Relaxed structures: amorphous Sb44In18Te38

A learned potential made each cell by melting and quenching, and DFT then relaxed it at 0 K.

A cell of the glass, with its volume free (18 In, 44 Sb and 38 Te atoms), relaxed in r2SCAN+rVV10:
100
Lattice="14.9931 0 0 0 14.9931 0 0 0 14.9931" pbc="T T T"
Sb 1.44 7.858 0.602
Sb 1.647 10.824 0.596
Te 11.218 14.945 0.839
Te 13.915 4.052 1.1
Te 5.955 7.186 1.215
Te 10.071 7.656 1.375
Te 4.4 11.076 1.419
Sb 2.756 4.429 1.591
Sb 9.898 11.781 1.577
Sb 5.376 3.309 1.714
Te 0.793 14.699 1.675
Sb 7.189 14.628 1.937
Sb 4.461 0.615 1.961
Te 9.048 3.608 2.013
Sb 12.455 10.518 2.301
In 13.682 7.143 2.362
In 0.94 2.422 2.527
In 11.724 3.841 2.8
Te 7.845 10.213 2.85
Sb 3.453 8.277 3.068
Sb 13.019 13.239 3.324
Sb 4.144 12.811 3.657
Te 12.81 1.564 4.087
Te 1.247 9.699 4.078
In 9.349 7.488 4.176
Sb 7.008 12.652 4.156
Sb 3.277 5.661 4.253
In 8.146 3.527 4.679
Te 0.524 5.786 4.803
Te 11.822 5.91 4.76
Te 6.94 6.072 4.847
Te 10.492 12.761 4.755
Te 2.23 1.636 5.042
Te 6.535 1.27 5.088
Sb 5.089 9.191 5.306
Sb 14.755 12.486 5.584
In 10.796 0.357 5.793
Sb 3.244 11.308 5.96
Sb 4.577 2.976 6.191
Te 13.123 9.157 6.321
In 12.72 3.497 6.414
Sb 14.79 0.152 6.749
In 0.895 8.249 6.726
Te 9.853 2.846 6.82
In 0.648 3.533 6.765
Te 9.572 8.564 6.895
Te 3.711 7.365 6.987
Sb 7.851 10.916 7.065
Te 5.341 12.942 7.348
Sb 12.661 11.858 7.464
In 7.182 7.052 7.697
Te 12.327 14.919 8.126
Sb 3.767 1.026 8.154
Te 8.487 14.709 8.433
Sb 5.753 9.444 8.644
Te 6.335 4.463 8.665
In 12.673 7.802 8.745
Te 0.103 6.358 8.92
Te 1.432 10.415 8.975
Sb 1.223 14.143 9.056
Sb 2.281 3.258 9.193
Te 10.682 5.757 9.215
Sb 9.457 12.222 9.179
Sb 12.374 3.505 9.725
Sb 14.321 12.079 9.909
Sb 5.937 0.674 10.123
Sb 4.84 12.935 10.153
Te 0.437 1.491 10.514
Te 3.905 7.733 10.619
Sb 7.122 11.177 10.636
Sb 10.107 1.728 10.721
Te 11.856 9.652 10.702
Te 8.013 3.935 10.887
In 1.051 8.324 10.887
In 4.295 4.772 11.251
In 10.538 7.378 11.613
Te 12.331 14.78 11.661
Sb 13.604 4.045 12.326
Te 7.783 7.452 12.273
Sb 1.266 4.961 12.416
Sb 4.391 1.628 12.592
Te 8.086 14.559 12.554
Te 2.254 11.196 12.844
In 4.349 9.29 13.016
Te 10.211 3.26 13.221
In 14.622 8.264 13.333
Sb 7.143 10.218 13.352
In 10.636 13.432 13.45
Te 12.348 6.349 13.556
Sb 0.451 0.369 13.918
Sb 10.296 10.617 13.895
Sb 2.095 2.784 14.03
Sb 6.211 3.386 13.958
In 12.834 1.589 14.078
Sb 3.838 6.812 14.308
Sb 3.902 14.396 14.371
Te 13.234 10.739 14.495
Sb 6.446 13.072 14.537
Sb 8.421 1.541 14.711
Sb 8.195 6.029 14.884

A cell of the glass, with its volume free (18 In, 44 Sb and 38 Te atoms), relaxed in r2SCAN+rVV10:
100
Lattice="14.8885 0 0 0 14.8885 0 0 0 14.8885" pbc="T T T"
Te 0.513 10.469 0.162
Te 11.569 14.597 0.35
In 11.364 4.394 0.547
Sb 6.866 0.64 0.699
Sb 4.377 4.077 0.741
Sb 7.143 4.958 1.253
Sb 0.286 13.075 1.258
Sb 0.467 5.229 1.605
Sb 5.296 13.135 1.678
Te 9.455 7.59 1.919
In 7.026 9.197 1.95
Sb 12.437 12.522 2.112
Sb 13.578 1.547 2.289
Sb 13.019 6.831 2.26
Sb 7.851 12.027 2.37
Te 2.336 1.532 2.478
Te 5.184 6.94 2.568
Sb 11.006 2.813 2.866
Te 1.763 8.336 2.918
Te 9.07 14.877 3.016
Sb 3.455 10.693 3.066
In 6.643 1.787 3.71
Sb 13.941 9.227 3.753
Sb 1.711 12.844 3.898
Sb 4.258 14.672 3.903
Sb 0.021 3.565 3.996
Te 8.342 4.247 4.319
Te 13.129 14.359 4.328
Sb 12.281 4.828 4.52
In 9.499 7.989 4.664
Te 11.096 10.4 4.68
Te 4.261 3.801 4.876
Sb 6.074 5.958 5.205
Sb 1.646 6.434 5.156
Sb 8.027 11.979 5.273
In 10.411 14.728 5.61
Te 7.125 9.303 5.68
In 4.121 10.352 5.828
Sb 14.099 7.633 6.18
Sb 14.828 11.91 6.249
Te 5.535 12.925 6.206
In 14.879 1.383 6.314
Te 11.845 2.513 6.424
Te 3.74 7.531 6.725
Te 7.525 1.233 7.038
Te 10.423 6.754 7.026
Te 2.844 0.486 7.157
Sb 9.043 3.706 7.217
In 4.876 2.457 7.285
Sb 11.905 10.528 7.454
Te 0.93 4.117 7.768
Te 2.11 11.007 7.871
Sb 10.917 13.212 8.139
Te 14.269 13.953 8.105
Sb 7.046 5.743 8.482
Sb 9.516 9.116 8.491
In 12.933 3.914 8.74
Sb 8.257 12.163 8.823
In 0.211 8.411 8.895
In 2.285 6.423 9.327
In 3.342 13.527 9.311
Te 4.708 4.359 9.375
Sb 6.447 8.536 9.623
Te 12.8 6.563 9.675
In 7.773 14.836 9.726
Te 10.273 3.198 9.923
Sb 1.583 2.463 10.039
Te 13.562 10.542 10.3
Te 5.082 11.393 10.431
Te 5.147 0.596 10.57
Te 13.779 1.928 10.6
Sb 8.813 5.471 10.816
Sb 11.6 13.698 11.042
Sb 10.73 9.146 11.103
Te 4.18 7.647 11.192
Sb 2.683 10.2 11.451
Sb 9.481 11.727 11.476
Te 1.575 13.247 11.571
Te 1.769 4.708 11.808
Sb 9.472 0.605 11.966
Sb 13.741 5.248 12.118
Sb 7.951 8.254 12.103
Sb 7.031 3.661 12.266
In 5.687 13.404 12.476
In 13.554 11.507 13.036
Te 0.054 7.637 13.108
Te 10.912 6.222 13.37
Sb 13.708 14.364 13.367
Sb 5.894 5.883 13.734
Sb 8.183 13.56 13.757
Te 4.698 1.811 13.999
Te 6.636 10.02 13.977
Sb 3.294 13.202 13.992
Sb 3.529 10.295 14.259
Te 8.802 2.967 14.421
In 1.606 1.018 14.516
Te 11.261 10.594 14.518
In 12.576 8.138 14.641
Te 14.134 3.399 14.66
In 2.803 6.954 14.808

A cell of the glass, with its volume free (18 In, 44 Sb and 38 Te atoms), relaxed in r2SCAN+rVV10:
100
Lattice="15.0467 0 0 0 15.0467 0 0 0 15.0467" pbc="T T T"
In 4.854 10.948 0.162
Te 8.604 5.535 0.266
Sb 14.333 3.891 0.547
Te 9.644 10.127 0.528
Te 14.647 14.705 0.536
Sb 6.718 1.942 0.676
Sb 11.791 2.621 0.911
Sb 6.9 12.846 0.869
Te 0.746 8.188 1.008
Sb 2.137 2.357 1.245
Sb 13.707 10.164 1.367
Te 5.526 8.605 1.824
Te 2.681 12.051 1.959
Sb 10.348 7.598 2.201
Te 2.502 5.005 2.31
Sb 4.565 1.222 2.379
Sb 12.803 13.477 2.369
Sb 9.227 1.264 2.594
In 5.096 13.422 2.997
Te 6.392 4.648 3.082
Sb 14.815 5.019 3.14
In 2.918 9.376 3.133
Sb 12.142 1.08 3.283
Te 12.301 9.233 3.619
Sb 6.953 10.34 3.66
Te 10.01 12.423 3.833
Te 11.181 5.196 3.99
Sb 0.001 13.038 4.193
In 8.78 3.558 4.298
Sb 8.2 7.835 4.304
Te 1.4 0.425 4.427
In 14.48 2.495 4.432
Sb 4.471 3.1 4.541
Sb 8.198 14.567 4.697
In 5.097 6.834 4.817
Sb 0.785 8.258 4.822
Te 4.743 10.166 5.528
Sb 4.777 13.113 5.849
Te 2.181 6.143 6.055
Te 5.813 1.209 6.164
Sb 13.109 13.627 6.229
Sb 10.167 0.812 6.404
Sb 1.371 10.578 6.395
In 9.591 11.563 6.461
In 11.35 6.333 6.589
Te 9.424 8.637 6.715
Te 13.382 3.116 6.995
Sb 8.232 2.928 7.057
Te 5.977 5.329 7.44
Te 7.12 12.756 7.399
Sb 13.763 11.12 7.53
Sb 14.725 0.451 7.707
Te 2.525 2.793 7.756
Te 13.601 7.41 7.839
Te 2.03 13.51 8.213
Sb 4.051 7.445 8.277
Sb 0.494 4.803 8.419
Te 10.123 4.682 8.506
Sb 11.095 12.656 8.67
Sb 4.32 11.19 8.923
Sb 9.36 14.978 9.03
Sb 1.887 9.603 9.085
In 8.082 6.724 9.334
In 4.693 3.896 9.609
In 2.726 0.781 9.703
Sb 11.474 1.919 9.83
Te 6.146 8.994 9.814
Sb 0.236 11.988 9.853
Te 10.423 10.401 10.237
Sb 13.351 14.685 10.152
Te 2.865 5.987 10.4
In 12.918 6.728 10.517
Te 5.284 1.325 10.619
Te 14.101 4.23 11.023
Sb 8.018 11.361 11.262
Te 0.499 0.927 11.531
Te 6.995 4.787 11.534
Te 10.354 7.205 11.555
Te 4.17 12.18 11.597
Te 14.293 9.039 11.7
Te 10.098 2.316 12.337
Te 9.069 13.865 12.338
In 1.75 13.555 12.438
Sb 3.976 9.522 12.83
Sb 12.499 11.984 12.775
In 0.705 5.934 13.168
In 10.553 4.979 13.326
In 7.048 7.009 13.387
Te 2.986 2.563 13.594
In 1.271 9.556 13.661
Sb 7.54 9.837 13.683
Sb 12.417 0.837 13.792
In 5.578 3.944 13.938
Sb 12.09 9.385 14.002
Sb 6.033 14.75 13.967
Sb 15.002 12.207 14.142
Te 4.38 6.557 14.367
Te 12.86 6.091 14.552
Sb 10.831 13.548 14.566
Sb 3.19 14.899 14.557

A cell of the glass, with its volume free (18 In, 44 Sb and 38 Te atoms), relaxed in r2SCAN+rVV10:
100
Lattice="14.9656 0 0 0 14.9656 0 0 0 14.9656" pbc="T T T"
Sb 14.525 3.326 0.283
Sb 5.991 3.363 0.489
Sb 5.763 9.065 0.46
Te 3.243 11.071 0.55
In 13.195 14.412 0.602
In 11.449 5.574 0.708
Te 2.825 5.884 0.842
Sb 5.334 14.049 0.765
Te 11.729 12.128 1.135
In 13.869 9.964 1.244
Sb 14.175 6.027 1.308
Te 9.592 7.62 1.417
Sb 7.652 10.947 1.63
Te 9.766 3.469 1.933
Sb 1.016 12.245 2.021
In 1.667 2.676 2.102
Te 9.135 14.325 2.287
Sb 6.731 0.961 2.56
Te 6.384 6.405 2.688
Sb 5.249 11.969 2.833
Te 2.242 14.763 3.125
Te 13.321 1.04 3.163
Sb 4.7 4.282 3.529
Te 12.022 8.744 3.528
Te 1.362 8.474 3.552
In 10.547 1.313 3.805
Sb 8.706 5.396 3.891
Sb 13.739 5.358 4.052
Sb 2.211 11.029 4.381
Te 7.811 9.424 4.575
Sb 1.046 3.805 4.728
Sb 6.402 13.918 4.7
In 0.019 14.489 4.895
Te 6.912 3.419 5.137
Te 11.045 12.744 5.248
Sb 14.065 7.899 5.357
Sb 3.085 5.708 5.503
In 10.408 10.046 5.525
Sb 3.377 1.773 5.873
Te 4.301 8.813 6.196
Te 0.129 11.931 6.174
Sb 11.903 4.036 6.343
Sb 9.619 1.455 6.523
Sb 6.244 10.875 6.45
Sb 4.248 14.123 6.553
In 8.263 6.765 6.785
Te 11.587 6.718 7.032
Sb 8.235 13.914 7.001
Te 0.993 0.983 7.209
Sb 4.415 4.014 7.521
Sb 12.156 0.657 7.645
In 14.421 3.458 7.694
Te 0.626 6.068 7.908
Sb 12.049 12.799 7.914
Te 9.91 9.412 8.332
Sb 5.648 7.402 8.443
Sb 6.106 0.296 8.456
Te 8.159 3.884 8.648
In 1.687 13.279 8.629
Sb 7.115 9.779 9.048
Te 14.059 9.541 9.081
Sb 10.896 3.926 9.186
In 2.643 8.47 9.175
Te 3.785 11.439 9.369
Sb 9.632 12.482 9.58
Te 2.798 4.831 9.721
In 13.853 6.876 10.027
Te 14.301 13.382 10.238
Te 2.938 0.68 10.281
Sb 11.624 1.353 10.42
Sb 6.137 13.184 10.404
Te 8.787 0.085 10.611
Te 14.174 2.993 10.659
Sb 7.163 5.668 10.671
Sb 11.088 6.409 10.765
Te 5.023 3.847 11.361
In 13.305 10.353 11.595
In 0.425 0.589 11.656
Sb 8.35 8.582 11.887
Te 11.196 12.232 12.078
Sb 3.741 7.932 12.195
In 3.332 11.819 12.338
Sb 4.455 14.504 12.348
Sb 5.693 9.955 12.689
Te 14.955 6.639 12.774
In 8.55 4.354 12.926
Te 11.368 4.547 12.908
Te 0.617 11.071 13.099
Sb 7.163 1.906 13.275
Te 12.204 8.513 13.551
Sb 1.754 4.308 13.667
In 4.992 5.725 13.772
Sb 9.926 10.275 13.777
Te 11.674 1.208 14.031
Sb 7.756 6.975 14.231
Sb 1.718 8.595 14.222
Te 7.49 12.74 14.152
Te 0.773 14.898 14.368
In 9.129 0.229 14.474
Te 3.582 1.992 14.951
